Relaxed surfaces of Hf (Amm2)

Miller indices refer to the conventional cell with roughly a = 29.1 Å, b = 3.2 Å, c = 16.6 Å. A slab's termination, or an adsorbate's site, needn't be the most stable one. Unless it was free, the lattice is the bulk crystal's, which may come from another functional.

A (611) slab (Hf136), relaxed in r2SCAN with the first 55 atoms held:
136
Lattice="8.4492 0 0 3.6041 34.6662 0 0 0 25.4907" pbc="T T F"
Hf 8.586 1.834 10.778
Hf 9.186 7.781 10.887
Hf 4.356 33.425 10.867
Hf 1.346 4.711 10.978
Hf 9.788 13.728 10.996
Hf 1.947 10.662 11.09
Hf 10.48 19.711 11.15
Hf 2.554 16.613 11.203
Hf 3.1 22.701 11.39
Hf 8.534 30.122 11.623
Hf 5.56 1.295 11.67
Hf 6.164 7.217 11.763
Hf 8.444 24.5 11.84
Hf 9.789 32.921 11.783
Hf 6.779 4.157 11.862
Hf 6.761 13.139 11.855
Hf 7.332 18.985 11.893
Hf 9.191 27.249 11.852
Hf 7.38 10.086 11.959
Hf 7.987 15.987 12.04
Hf 8.591 21.658 11.972
Hf 5.581 29.267 12.327
Hf 6.099 26.211 12.407
Hf 2.55 0.687 12.52
Hf 3.15 6.652 12.64
Hf 6.729 32.284 12.603
Hf 3.757 3.58 12.73
Hf 4.358 9.534 12.843
Hf 3.751 12.616 12.761
Hf 4.927 15.504 12.96
Hf 4.38 18.697 12.962
Hf 5.499 21.582 13.147
Hf 3.1 25.654 13.292
Hf 11.08 28.804 13.285
Hf 7.986 0.14 13.409
Hf 8.586 6.087 13.517
Hf 3.755 31.731 13.498
Hf 0.746 3.016 13.608
Hf 9.187 12.033 13.627
Hf 1.346 8.968 13.72
Hf 1.953 14.918 13.833
Hf 9.879 18.017 13.78
Hf 2.499 21.006 14.02
Hf 7.933 28.427 14.253
Hf 8.563 34.267 14.3
Hf 5.563 5.522 14.393
Hf 9.189 31.227 14.414
Hf 6.178 2.463 14.492
Hf 6.161 11.445 14.486
Hf 6.732 17.291 14.523
Hf 7.843 22.806 14.471
Hf 8.591 25.555 14.483
Hf 6.779 8.392 14.59
Hf 7.99 19.964 14.603
Hf 7.386 14.292 14.671
Hf 4.995 15.935 7.73
Hf 5.514 12.867 7.778
Hf 6.046 18.914 7.948
Hf 6.212 22.463 8.082
Hf 3.668 32.08 8.239
Hf 0.717 3.438 8.329
Hf 1.295 0.361 8.406
Hf 1.354 9.405 8.435
Hf 4.339 29.067 8.395
Hf 1.887 6.342 8.513
Hf 2.034 15.362 8.465
Hf 2.852 21.392 8.612
Hf 2.582 12.305 8.656
Hf 3.224 18.237 8.684
Hf 9.937 26.012 8.943
Hf 3.946 24.278 9.041
Hf 9.199 31.714 9.041
Hf 6.208 2.936 9.121
Hf 6.815 8.903 9.181
Hf 7.307 14.774 9.218
Hf 8.141 20.453 9.237
Hf 10.457 34.472 9.179
Hf 7.446 5.739 9.286
Hf 9.13 23.241 9.341
Hf 6.977 25.412 9.335
Hf 9.844 28.753 9.312
Hf 8.006 11.733 9.354
Hf 8.588 17.528 9.414
Hf 6.081 31.169 9.708
Hf 3.064 2.384 9.888
Hf 6.848 28.236 9.948
Hf 3.692 8.317 10.018
Hf 7.415 33.979 10.041
Hf 4.389 5.227 10.139
Hf 5.009 11.171 10.195
Hf 4.34 14.265 10.179
Hf 5.071 20.518 10.295
Hf 5.55 17.197 10.359
Hf 3.831 27.203 10.602
Hf 3.18 30.519 10.753
Hf 6.002 23.319 10.887
Hf 5.391 24.436 14.708
Hf 4.929 27.518 15.001
Hf 5.538 33.651 15.143
Hf 6.127 30.533 15.209
Hf 3.177 1.931 15.32
Hf 2.506 5.015 15.286
Hf 3.125 10.949 15.348
Hf 3.823 7.866 15.468
Hf 3.76 16.848 15.485
Hf 4.458 13.791 15.587
Hf 5.09 19.59 15.611
Hf 10.868 23.831 15.749
Hf 10.5 27.123 15.906
Hf 10.944 33.16 16.005
Hf 7.953 4.423 16.117
Hf 3.203 30.076 16.059
Hf 0.223 1.348 16.239
Hf 8.521 10.438 16.192
Hf 9.147 7.266 16.295
Hf 9.148 16.377 16.267
Hf 9.763 13.25 16.36
Hf 10.41 19.183 16.522
Hf 5.52 22.294 16.505
Hf 4.923 3.891 16.835
Hf 7.375 27.022 16.769
Hf 7.914 32.725 16.843
Hf 5.526 0.852 17.039
Hf 6.166 6.773 17.045
Hf 5.629 9.827 16.969
Hf 7.63 24.192 17.008
Hf 8.529 29.691 17.01
Hf 6.797 12.714 17.141
Hf 6.278 15.74 17.077
Hf 8.528 21.434 17.076
Hf 7.524 18.628 17.212
Hf 4.728 25.436 17.341
Hf 5.435 28.935 17.593
Hf 5.051 31.966 17.599
Hf 1.975 3.331 17.704
Hf 2.549 0.328 17.778

A (313) slab (Hf136), relaxed in r2SCAN with the first 59 atoms held:
136
Lattice="9.5755 0 0 4.7703 30.297 0 0 0 24.8531" pbc="T T F"
Hf 6.067 1.267 10.403
Hf 2.76 1.485 10.396
Hf 4.322 25.171 10.418
Hf 10.72 25.158 10.424
Hf 4.379 11.819 10.48
Hf 7.576 11.818 10.483
Hf 10.765 11.819 10.482
Hf 5.94 22.163 10.532
Hf 9.247 22.344 10.653
Hf 12.38 22.478 10.656
Hf 10.72 28.537 11.384
Hf 13.897 28.529 11.373
Hf 4.392 8.892 11.567
Hf 7.583 8.879 11.563
Hf 10.771 8.879 11.561
Hf 7.58 29.069 11.566
Hf 9.175 6.178 11.749
Hf 5.988 19.305 11.66
Hf 9.179 19.375 11.679
Hf 12.333 19.399 11.663
Hf 2.786 6.228 11.76
Hf 5.986 6.198 11.756
Hf 4.376 16.657 11.853
Hf 7.576 16.684 11.866
Hf 10.765 16.705 11.87
Hf 6.391 26.524 12.042
Hf 9.152 3.24 12.811
Hf 5.998 3.253 12.838
Hf 2.807 3.323 12.858
Hf 4.392 13.737 12.944
Hf 7.583 13.75 12.948
Hf 10.771 13.752 12.946
Hf 7.61 0.397 12.991
Hf 5.99 23.855 12.955
Hf 4.477 0.512 13.059
Hf 1.169 0.73 13.052
Hf 2.789 11.065 13.136
Hf 5.986 11.064 13.139
Hf 9.175 11.064 13.137
Hf 9.13 24.403 13.079
Hf 12.307 24.416 13.074
Hf 4.35 21.408 13.188
Hf 7.657 21.59 13.309
Hf 10.79 21.723 13.311
Hf 9.13 27.782 14.04
Hf 12.307 27.774 14.028
Hf 2.801 8.137 14.223
Hf 5.993 8.125 14.219
Hf 9.181 8.124 14.216
Hf 5.99 28.314 14.222
Hf 4.398 18.55 14.315
Hf 7.588 18.62 14.335
Hf 10.742 18.645 14.319
Hf 4.396 5.443 14.412
Hf 7.585 5.423 14.405
Hf 1.196 5.473 14.415
Hf 2.786 15.902 14.509
Hf 5.986 15.929 14.522
Hf 9.175 15.95 14.526
Hf 9.148 4.607 7.64
Hf 6.012 4.65 7.638
Hf 2.792 4.646 7.688
Hf 1.204 2.097 7.835
Hf 4.412 2.169 7.792
Hf 4.389 15.124 7.76
Hf 7.572 15.121 7.755
Hf 10.772 15.129 7.76
Hf 7.573 22.866 7.79
Hf 9.078 25.384 7.756
Hf 7.562 2.014 7.854
Hf 2.787 12.594 7.918
Hf 5.98 12.586 7.909
Hf 9.172 12.593 7.919
Hf 6.074 25.543 7.898
Hf 12.361 25.735 8.001
Hf 10.779 23.122 8.145
Hf 4.401 23.166 8.091
Hf 6.02 29.414 8.936
Hf 9.157 29.63 8.945
Hf 2.792 9.616 8.971
Hf 5.985 9.615 8.97
Hf 9.178 9.618 8.97
Hf 12.347 29.26 8.951
Hf 7.582 20.03 9.075
Hf 4.361 20.116 9.093
Hf 10.749 20.113 9.102
Hf 1.19 6.929 9.162
Hf 4.397 6.938 9.173
Hf 7.586 6.919 9.161
Hf 2.785 17.432 9.28
Hf 5.971 17.376 9.262
Hf 9.172 17.409 9.282
Hf 7.896 27.177 9.606
Hf 1.153 4.032 10.199
Hf 7.586 3.993 10.179
Hf 4.426 4.052 10.204
Hf 9.183 1.227 10.309
Hf 2.787 14.507 10.307
Hf 5.984 14.484 10.308
Hf 9.175 14.504 10.309
Hf 7.603 24.544 10.256
Hf 4.658 25.775 14.822
Hf 7.565 2.533 15.391
Hf 4.43 2.485 15.455
Hf 1.249 2.622 15.464
Hf 2.792 13.004 15.533
Hf 5.988 13.009 15.535
Hf 9.177 13.014 15.534
Hf 4.47 23.111 15.542
Hf 9.148 0.107 15.61
Hf 10.83 29.897 15.612
Hf 7.691 30.113 15.646
Hf 4.39 10.326 15.73
Hf 7.582 10.323 15.732
Hf 10.772 10.333 15.734
Hf 7.65 23.342 15.691
Hf 10.841 23.343 15.722
Hf 10.583 26.101 15.714
Hf 7.416 26.211 15.65
Hf 6.072 20.697 15.854
Hf 12.362 20.67 15.887
Hf 9.212 20.764 15.893
Hf 13.808 27.808 16.677
Hf 7.59 7.345 16.773
Hf 1.204 7.374 16.803
Hf 4.398 7.355 16.79
Hf 5.979 4.806 16.939
Hf 5.989 17.791 16.926
Hf 9.183 17.814 16.923
Hf 12.356 17.771 16.922
Hf 2.795 4.832 16.954
Hf 9.201 4.818 16.95
Hf 4.391 15.266 17.053
Hf 7.586 15.279 17.067
Hf 10.761 15.259 17.065
Hf 12.863 25.112 17.284
